Relaxed structures from a DFT study of one Li atom on free-standing monolayer h-BN with a four-atom hole (one N and its three neighbours) whose 6 rim atoms each carry one H

They can include metastable forms and reference structures, such as a clean host or a free molecule. Learned potentials proposed many of the starting structures, and made any amorphous part.

A slab (B33H6N35), relaxed in r2SCAN+rVV10:
74
Lattice="14.9964 0 0 -7.4982 12.9873 0 0 0 14" pbc="T T F"
H 1.264 1.4 5.716
H 13.71 1.294 6.113
N 1.255 2.329 6.103
N -1.262 2.269 6.363
B -0.005 2.962 6.361
B 2.511 2.923 6.482
N 3.743 2.167 6.65
N 2.508 4.348 6.719
N 0.002 4.362 6.695
B 3.76 0.724 6.811
B 4.998 2.885 6.788
B 12.5 2.892 6.759
B 1.256 5.068 6.769
H 7.957 11.277 6.835
N -2.487 12.985 6.837
B 6.258 0.72 6.857
N 6.252 2.164 6.86
B 7.505 2.883 6.949
N -2.495 4.332 6.89
N 5.004 4.329 6.87
B -1.248 5.06 6.853
B 3.756 5.055 6.871
N 1.254 6.499 6.918
B -2.484 11.541 6.937
N 0.008 12.984 6.922
B 8.754 0.717 6.994
N 11.276 2.147 7.002
N 8.758 2.16 6.99
B 10.016 2.875 7.003
N 7.503 4.325 7.004
N 10.006 4.321 7.016
B 6.253 5.047 7.004
B 11.254 5.046 7.013
N -1.246 6.495 6.967
N 3.752 6.491 7.004
B -2.495 7.21 7.041
B 0.003 7.216 6.964
B 2.502 7.213 7.005
N -2.491 8.65 7.044
N 0.003 8.656 7.005
B -1.245 9.376 7.005
B 1.25 9.375 7.046
N -6.182 10.786 7.017
N -3.719 10.805 7.002
N -1.239 10.819 6.965
N 1.249 10.818 7.043
B -4.962 11.522 7
B 0.006 11.541 6.968
N -4.935 12.946 6.982
B 8.753 5.045 7.059
N -3.743 6.487 7.086
N 6.251 6.487 7.138
N 8.749 6.489 7.147
B 4.998 7.206 7.137
B 10.003 7.207 7.15
N 2.496 8.65 7.092
B -3.739 9.367 7.07
N 2.498 12.981 7.117
H 1.708 0.456 7.162
B 11.243 0.715 7.246
B 7.498 7.215 7.218
N -4.991 8.647 7.168
B 3.736 9.364 7.239
B 8.751 9.368 7.191
B 2.491 11.537 7.155
N 4.986 8.64 7.288
N 3.721 10.803 7.312
N 7.492 8.661 7.353
B 6.222 9.35 7.523
B 4.93 11.51 7.643
N 4.902 12.944 7.64
H 13.234 0.466 7.889
N 6.109 10.736 7.9
H 6.919 11.192 8.284

A slab (B33H6LiN35, net moment 1 μB), relaxed in r2SCAN+rVV10:
75
Lattice="14.9964 0 0 -7.4982 12.9873 0 0 0 14" pbc="T T F"
H 1.853 0.364 5.202
N -4.857 12.899 5.633
H 7.965 11.226 5.708
N -6.167 10.748 5.909
B -4.94 11.487 5.903
B 3.785 0.698 6.02
N 3.744 2.147 6.198
N -3.72 10.796 6.226
B 5.002 2.876 6.332
B 8.754 9.37 6.309
B -2.482 11.528 6.299
N -2.481 12.974 6.253
B 6.256 0.712 6.401
H 13.75 1.225 6.424
N 6.252 2.158 6.4
B 2.521 2.885 6.407
N 2.507 4.326 6.443
N 5.002 4.32 6.417
B 3.758 5.05 6.435
N -4.993 8.648 6.424
B -3.741 9.364 6.384
N -1.242 10.811 6.442
N -1.245 2.227 6.523
B 7.5 2.879 6.533
N 7.499 4.323 6.538
B 6.253 5.048 6.498
B 1.257 5.055 6.522
N 1.253 6.49 6.53
N 3.753 6.489 6.488
N 6.252 6.493 6.545
B 0 7.209 6.55
B 2.503 7.21 6.529
B 9.998 7.212 6.544
N -2.495 8.648 6.492
N 0 8.648 6.538
B -1.247 9.37 6.491
B 0 11.535 6.528
N 0 12.979 6.526
H 1.244 1.214 6.624
B -0.009 2.918 6.564
N 0.002 4.348 6.572
B 8.748 5.047 6.588
B -1.258 5.054 6.606
N -1.252 6.491 6.577
N 8.747 6.493 6.553
N 11.246 6.489 6.608
B -2.502 7.21 6.566
B 5.002 7.213 6.552
B 7.5 7.227 6.555
N 2.496 8.647 6.586
N 7.5 8.681 6.563
B 1.248 9.37 6.579
N 1.242 10.811 6.614
B 8.743 0.712 6.657
N 1.256 2.224 6.673
N 8.746 2.157 6.66
B 10 2.873 6.739
B 12.486 2.882 6.703
N 9.997 4.32 6.665
N 12.492 4.327 6.678
B 11.243 5.048 6.666
N 4.995 8.649 6.667
B 3.741 9.365 6.697
B 6.243 9.371 6.809
N 3.72 10.796 6.841
B 2.482 11.529 6.762
N 2.48 12.974 6.805
N 11.25 2.145 6.874
B 11.213 0.699 7.052
N 6.162 10.748 7.207
B 4.934 11.489 7.191
N 4.854 12.899 7.442
H 7.005 11.22 7.504
H 13.141 0.36 7.887
Li 1.166 1.802 8.798

A slab (B33H6LiN35, net moment 1 μB), relaxed in r2SCAN+rVV10:
75
Lattice="14.9964 0 0 -7.4982 12.9873 0 0 0 14" pbc="T T F"
H 13.735 1.361 5.389
H 1.298 1.256 5.767
N -1.248 2.301 5.75
N 1.275 2.239 5.996
B 0.013 2.912 6.026
B 12.491 2.883 6.159
N 11.264 2.128 6.322
B 2.511 2.851 6.418
N 12.495 4.308 6.408
B 8.748 0.679 6.506
B 11.248 0.682 6.476
N 8.754 2.124 6.52
B 10.007 2.846 6.459
N 0.003 4.296 6.487
N 10 4.29 6.544
B -1.258 5.028 6.483
N 2.497 12.945 6.482
B 6.25 0.676 6.639
N 6.247 2.12 6.644
B 7.501 2.843 6.611
N 2.506 4.292 6.562
B 1.266 5.02 6.554
B 11.244 5.017 6.552
N -1.245 6.456 6.602
N 1.255 6.452 6.639
B 0.006 7.176 6.636
B 1.255 9.336 6.648
N 1.248 10.777 6.6
N 3.729 10.765 6.646
H 7.051 11.248 6.557
B 0.002 11.501 6.606
B 2.494 11.5 6.577
N 0.001 12.944 6.562
N 3.73 2.107 6.657
B 4.991 2.835 6.662
N 5.001 4.282 6.678
N 7.502 4.286 6.671
B 3.757 5.009 6.679
B 6.254 5.007 6.725
B 8.751 5.009 6.677
N 3.753 6.447 6.747
N 11.252 6.452 6.679
B -2.497 7.174 6.675
B 2.507 7.171 6.699
N -2.488 8.61 6.744
N 0.006 8.613 6.657
N 2.501 8.609 6.688
B -1.242 9.336 6.693
B 3.75 9.328 6.718
N 6.191 10.749 6.704
N -1.241 10.776 6.68
B 4.972 11.484 6.669
N 4.946 12.91 6.654
N 8.754 6.449 6.812
N 6.257 6.451 6.815
B 5.004 7.17 6.812
B 10.005 7.169 6.809
N 5.001 8.609 6.827
B -2.484 11.497 6.795
N -2.49 12.94 6.755
H 13.289 0.413 6.902
B 3.761 0.672 6.899
B 7.507 7.178 6.893
B -3.73 9.326 6.893
B 6.256 9.332 6.868
N 7.513 8.623 7.034
N 10.018 8.602 6.953
N -3.713 10.765 6.957
B 8.784 9.314 7.201
B -4.919 11.472 7.305
N -4.893 12.906 7.299
H 1.788 0.426 7.612
N -6.094 10.697 7.58
H 8.107 11.158 7.992
Li -0.004 3.458 8.611

A slab (B33H6LiN35, net moment 1 μB), relaxed in r2SCAN+rVV10:
75
Lattice="14.9964 0 0 -7.4982 12.9873 0 0 0 14" pbc="T T F"
H 13.167 0.364 5.203
N 4.882 12.9 5.641
H 7.058 11.228 5.713
N 6.194 10.75 5.917
B 4.967 11.489 5.913
B 11.239 0.701 6.031
N 11.28 2.15 6.207
N 3.749 10.799 6.243
B 10.023 2.879 6.345
B 6.27 9.372 6.32
B 2.51 11.531 6.319
N 2.509 12.977 6.27
B 8.769 0.715 6.418
H 1.278 1.23 6.409
N 8.774 2.161 6.415
B 12.505 2.888 6.412
N 10.023 4.323 6.431
B 11.267 5.053 6.449
N 5.022 8.651 6.44
B 3.769 9.367 6.403
N 1.276 2.23 6.515
B 7.525 2.882 6.548
N -2.478 4.329 6.454
B -1.228 5.058 6.536
B 8.773 5.051 6.513
N -3.724 6.492 6.507
N 2.524 8.651 6.515
B 1.276 9.373 6.517
N 1.271 10.814 6.466
N 0.029 12.982 6.546
H 13.782 1.216 6.619
B 0.039 2.921 6.563
N 7.526 4.327 6.553
N 0.028 4.351 6.581
B 6.277 5.05 6.602
B 1.287 5.058 6.62
N -1.224 6.493 6.551
N 1.281 6.495 6.598
N 3.78 6.492 6.626
N 6.279 6.496 6.567
N 8.773 6.496 6.56
B -2.474 7.213 6.551
B 0.029 7.212 6.573
B 2.53 7.213 6.588
B 5.027 7.215 6.561
B 7.525 7.23 6.568
B 10.024 7.216 6.569
N -2.467 8.65 6.61
N 0.029 8.651 6.565
N 7.525 8.684 6.574
B -1.219 9.373 6.605
N -1.213 10.814 6.639
B 0.028 11.538 6.551
B 6.283 0.715 6.674
N -1.225 2.227 6.669
N 6.28 2.16 6.674
B 2.54 2.885 6.706
N 2.533 4.331 6.689
N 5.029 4.323 6.678
B 3.783 5.051 6.68
N -4.966 8.652 6.684
B -3.713 9.368 6.717
B 5.026 2.876 6.75
B 8.782 9.374 6.82
B -2.454 11.532 6.782
N -2.452 12.977 6.821
N 3.775 2.149 6.88
N -3.692 10.8 6.859
B 3.811 0.703 7.061
N -6.135 10.753 7.215
B -4.907 11.494 7.201
N -4.828 12.905 7.446
H 8.017 11.225 7.507
H 1.878 0.368 7.884
Li 13.851 1.816 8.797

A slab (B33H6LiN35, net moment 1 μB), relaxed in r2SCAN+rVV10:
75
Lattice="14.9964 0 0 -7.4982 12.9873 0 0 0 14" pbc="T T F"
Li 4.503 11.232 5.383
H 1.288 1.423 6.008
H 13.739 1.316 6.388
N 1.288 2.342 6.419
N -1.226 2.277 6.699
B 0.029 2.971 6.693
B 2.545 2.931 6.799
N 3.779 2.175 6.964
N 0.039 4.37 7.043
N 2.545 4.356 7.048
B 3.794 0.732 7.129
B 5.033 2.893 7.107
B 12.541 2.902 7.101
B 1.293 5.075 7.108
H 8 11.283 7.103
N 5.048 0.007 7.17
B 6.292 0.729 7.186
N 6.288 2.173 7.184
N -2.457 4.341 7.245
N 5.041 4.337 7.19
B -1.21 5.068 7.205
B 3.792 5.06 7.193
N 7.543 0.007 7.253
B 8.787 0.73 7.321
N 8.795 2.17 7.323
N 11.313 2.157 7.344
B 7.54 2.893 7.276
B 10.053 2.885 7.339
N 7.54 4.334 7.331
B 6.29 5.055 7.326
N -1.207 6.505 7.32
N 1.292 6.508 7.257
N 3.79 6.499 7.324
B 0.041 7.224 7.308
B 2.54 7.218 7.328
N 0.042 8.666 7.344
N -6.149 10.797 7.347
N -3.683 10.815 7.35
N -1.201 10.829 7.309
B -4.927 11.532 7.328
B -2.449 11.551 7.278
B 0.041 11.553 7.301
N -4.899 12.955 7.294
N 10.033 0.004 7.438
H 1.738 0.464 7.445
N 10.043 4.33 7.357
B 8.791 5.055 7.392
B 11.293 5.055 7.362
N -3.705 6.496 7.438
B -2.456 7.219 7.394
N -2.453 8.66 7.398
N 2.537 8.661 7.401
B -3.702 9.377 7.42
B -1.208 9.386 7.351
B 1.287 9.384 7.366
N 1.29 10.828 7.363
B 2.524 11.554 7.449
N 6.288 6.495 7.461
N 8.786 6.499 7.482
B 5.036 7.209 7.453
B 7.535 7.224 7.544
B 10.041 7.217 7.494
N -4.954 8.658 7.517
B 3.78 9.364 7.521
B 8.788 9.38 7.525
N 3.783 10.822 7.517
B 11.279 0.729 7.582
N 5.025 8.647 7.597
N 7.528 8.671 7.682
B 6.261 9.356 7.845
B 4.976 11.523 7.976
N 4.929 12.952 8.004
H 13.266 0.476 8.235
N 6.136 10.736 8.254
H 6.956 11.195 8.617

A slab (B33H6LiN35, net moment 1 μB), relaxed in r2SCAN+rVV10:
75
Lattice="14.9964 0 0 -7.4982 12.9873 0 0 0 14" pbc="T T F"
Li 8.452 11.052 5.203
H 1.212 1.414 6.111
H 13.685 1.302 6.49
N 1.218 2.325 6.547
N -1.299 2.269 6.78
B -0.043 2.962 6.794
B 2.469 2.92 6.933
N 3.703 2.166 7.114
N -0.036 4.362 7.135
B 4.959 2.886 7.243
B 12.464 2.889 7.176
N 2.469 4.347 7.171
B 1.217 5.068 7.212
N 4.972 0 7.307
B 3.723 0.728 7.289
B 6.221 0.722 7.315
N 6.213 2.165 7.316
N 4.966 4.33 7.319
N 12.463 4.332 7.312
B -1.286 5.059 7.279
B 3.716 5.055 7.318
N -6.228 10.784 7.331
B 8.717 0.717 7.434
N 11.238 2.147 7.422
N 8.72 2.161 7.428
B 7.467 2.882 7.393
B 9.979 2.873 7.428
N 7.465 4.326 7.443
N 9.967 4.321 7.437
B 6.214 5.047 7.446
B 11.217 5.044 7.428
N -1.286 6.497 7.386
N 1.216 6.501 7.354
N 3.714 6.492 7.446
B -2.533 7.21 7.447
B -0.036 7.217 7.389
B 2.464 7.214 7.441
N -2.532 8.652 7.447
N -0.037 8.658 7.429
B -1.283 9.378 7.423
N -3.762 10.807 7.417
N -1.279 10.82 7.398
H 7.899 11.299 7.381
B -4.994 11.532 7.435
B -2.52 11.544 7.377
B -0.031 11.543 7.407
N -0.031 12.986 7.369
B 8.715 5.043 7.484
N 11.214 6.487 7.491
B 9.965 7.202 7.549
N 9.963 8.648 7.546
N 2.458 8.652 7.526
B -3.777 9.367 7.463
B 1.212 9.377 7.477
N 1.211 10.819 7.478
N -4.974 12.948 7.48
H 1.659 0.463 7.584
N 6.213 6.489 7.58
N 8.71 6.49 7.567
B 4.959 7.208 7.575
B 8.709 9.357 7.588
B 2.453 11.539 7.591
N 2.46 12.982 7.555
B 11.207 0.715 7.675
B 7.46 7.212 7.652
N 4.95 8.643 7.725
B 3.698 9.367 7.674
N 7.457 8.665 7.792
N 3.683 10.805 7.751
B 6.181 9.354 7.966
B 4.89 11.516 8.083
N 4.863 12.947 8.079
H 13.206 0.469 8.284
N 6.069 10.736 8.358
H 6.852 11.191 8.798

A slab (B33H6LiN35, net moment 1 μB), relaxed in r2SCAN+rVV10:
75
Lattice="14.9964 0 0 -7.4982 12.9873 0 0 0 14" pbc="T T F"
H 1.224 1.464 5.202
N 1.227 2.371 5.636
H 13.687 1.324 5.712
N -1.29 2.311 5.913
B -0.037 3.004 5.908
B 2.48 2.967 6.024
N 3.714 2.207 6.202
N -0.026 4.405 6.233
B 4.974 2.932 6.337
B 12.474 2.935 6.315
N 2.48 4.39 6.26
B 1.227 5.112 6.307
N 4.983 0.046 6.447
B 3.742 0.778 6.41
B 6.236 0.768 6.44
N 6.225 2.21 6.422
N -2.522 4.377 6.432
N 4.977 4.373 6.407
B -1.276 5.104 6.393
B 3.728 5.099 6.408
H 7.919 11.332 6.43
N 7.479 0.043 6.494
B 7.481 2.929 6.505
N 7.477 4.371 6.546
B 6.227 5.093 6.541
N -1.274 6.54 6.502
N 1.226 6.544 6.451
N 3.725 6.535 6.534
B -0.025 7.26 6.501
B 2.475 7.258 6.537
N -0.026 8.701 6.548
N -6.21 10.833 6.529
N -1.268 10.865 6.537
B -2.51 11.586 6.528
B -0.02 11.587 6.536
H 1.656 0.508 6.624
B 8.731 0.762 6.558
N 8.732 2.206 6.552
N 11.251 2.192 6.569
B 9.992 2.919 6.562
N 9.979 4.366 6.56
B 8.728 5.09 6.596
B 11.228 5.09 6.553
N -3.771 6.532 6.617
B -2.522 7.254 6.576
N -2.52 8.695 6.586
N 2.469 8.695 6.623
B -3.767 9.408 6.614
B -1.272 9.42 6.558
B 1.223 9.42 6.588
N -3.749 10.852 6.578
N 1.221 10.863 6.593
B -4.993 11.558 6.569
N 2.537 0.013 6.675
N 9.971 0.039 6.673
N 6.224 6.533 6.668
N 8.722 6.535 6.673
B 4.971 7.253 6.665
B 7.471 7.261 6.747
B 9.976 7.25 6.674
N -5.02 8.692 6.686
B 8.721 9.41 6.711
B 2.466 11.582 6.703
B 11.22 0.759 6.814
N 4.961 8.686 6.813
B 3.71 9.41 6.77
N 3.695 10.848 6.848
N 7.466 8.708 6.882
B 6.195 9.399 7.06
N 12.372 0 7.212
B 4.902 11.554 7.197
N 6.083 10.779 7.448
H 13.202 0.494 7.508
H 6.865 11.238 7.892
Li 2.134 0.157 8.798

A slab (B33H6LiN35, net moment 1 μB), relaxed in r2SCAN+rVV10:
75
Lattice="14.9964 0 0 -7.4982 12.9873 0 0 0 14" pbc="T T F"
H 1.271 1.395 5.395
H 13.71 1.29 5.784
N 1.258 2.337 5.752
N -1.264 2.274 6.007
B -0.003 2.949 6.027
B 2.516 2.921 6.154
N 3.743 2.167 6.319
B 12.496 2.889 6.424
N 2.512 4.348 6.395
B 3.76 0.722 6.477
B 6.259 0.719 6.501
N 6.253 2.164 6.516
B 5 2.885 6.453
N 0.008 4.336 6.479
N 5.007 4.33 6.533
B -1.255 5.06 6.544
B 1.269 5.067 6.469
B 3.763 5.057 6.537
N -2.486 12.984 6.479
B 8.756 0.715 6.637
N 8.76 2.16 6.645
B 7.506 2.882 6.607
N -2.495 4.331 6.56
N -1.244 6.492 6.622
N 1.256 6.496 6.582
B 0.005 7.216 6.616
N 0.004 8.653 6.636
B -1.245 9.376 6.631
N -3.719 10.805 6.642
N -1.238 10.817 6.587
H 7.956 11.29 6.571
B -2.484 11.54 6.571
B 0.008 11.54 6.595
N 0.01 12.984 6.556
N 11.277 2.146 6.664
B 10.016 2.874 6.665
N 7.505 4.326 6.666
N 10.006 4.321 6.677
B 6.256 5.049 6.668
B 8.753 5.047 6.721
B 11.25 5.048 6.675
N -3.743 6.487 6.738
N 3.755 6.492 6.661
B -2.497 7.211 6.684
B 2.508 7.214 6.655
N -2.491 8.648 6.674
N 2.498 8.65 6.726
B -3.74 9.368 6.71
B 1.253 9.375 6.675
N -6.181 10.79 6.713
N 1.251 10.816 6.667
B -4.962 11.525 6.675
N -4.935 12.95 6.662
N 6.253 6.489 6.802
N 8.75 6.491 6.81
B 5.002 7.209 6.796
B 10.003 7.209 6.806
N -4.991 8.649 6.821
B 2.494 11.536 6.789
N 2.5 12.98 6.756
H 1.72 0.454 6.913
B 11.245 0.711 6.906
B 7.499 7.218 6.887
N 4.988 8.641 6.942
B 3.74 9.366 6.881
B 8.751 9.372 6.869
N 7.494 8.663 7.032
N 3.723 10.804 6.952
B 6.222 9.352 7.198
B 4.927 11.51 7.309
N 4.9 12.944 7.31
H 13.215 0.463 7.627
N 6.102 10.734 7.584
H 6.895 11.192 8.002
Li 0 3.51 8.605

A slab (B33H6N35), relaxed in r2SCAN+rVV10:
74
Lattice="14.9964 0 0 -7.4982 12.9873 0 0 0 14" pbc="T T F"
H 1.846 0.383 5.719
H 7.977 11.214 6.111
N -4.853 12.897 6.106
N -6.163 10.747 6.362
B -4.935 11.489 6.362
B 3.788 0.7 6.486
N 3.748 2.145 6.656
N -3.719 10.795 6.696
N -2.478 12.972 6.724
H 13.747 1.239 6.829
B 2.507 2.881 6.815
B 4.998 2.873 6.794
N 2.504 4.328 6.841
B 8.756 9.366 6.757
B -2.48 11.528 6.772
B 6.256 0.712 6.875
N 6.252 2.156 6.874
N 5.001 4.319 6.865
B 3.753 5.047 6.862
B 1.255 5.053 6.937
N 3.752 6.489 6.926
N -4.993 8.647 6.888
B -3.739 9.363 6.851
N -1.242 10.81 6.92
N -1.248 2.228 7.011
N 1.247 2.228 6.984
B -0.001 2.916 6.997
B 7.498 2.878 7.005
N 7.498 4.322 7.005
N 0 4.351 6.999
B 6.249 5.045 6.952
N -1.252 6.492 7.04
N 1.252 6.492 6.966
N 6.251 6.492 6.992
N 8.746 6.492 7.014
B -2.501 7.209 7.037
B 0 7.208 7.004
B 2.501 7.209 6.971
B 4.999 7.21 6.997
B 7.498 7.224 7.002
B 9.998 7.21 7.01
N -2.495 8.647 6.964
N 0 8.649 7.005
N 2.496 8.647 7.046
N 7.498 8.679 7.001
B -1.247 9.369 6.964
B 1.247 9.369 7.047
B 0 11.535 7.007
N 0 12.978 7.007
B 8.74 0.712 7.137
N 8.744 2.156 7.137
N 9.995 4.319 7.142
B 8.747 5.045 7.056
B 11.243 5.047 7.144
B -1.255 5.053 7.064
N 11.245 6.489 7.081
N 4.994 8.647 7.119
N 1.242 10.81 7.093
H 1.248 1.239 7.165
B 9.998 2.873 7.215
B 12.489 2.881 7.185
N 12.492 4.328 7.161
B 3.739 9.363 7.158
B 6.241 9.366 7.246
B 2.48 11.528 7.24
N 11.248 2.145 7.349
N 3.719 10.795 7.313
N 2.478 12.972 7.287
B 11.209 0.7 7.52
N 6.164 10.748 7.64
B 4.936 11.489 7.643
H 7.022 11.215 7.887
N 4.855 12.898 7.897
H 13.154 0.384 8.281
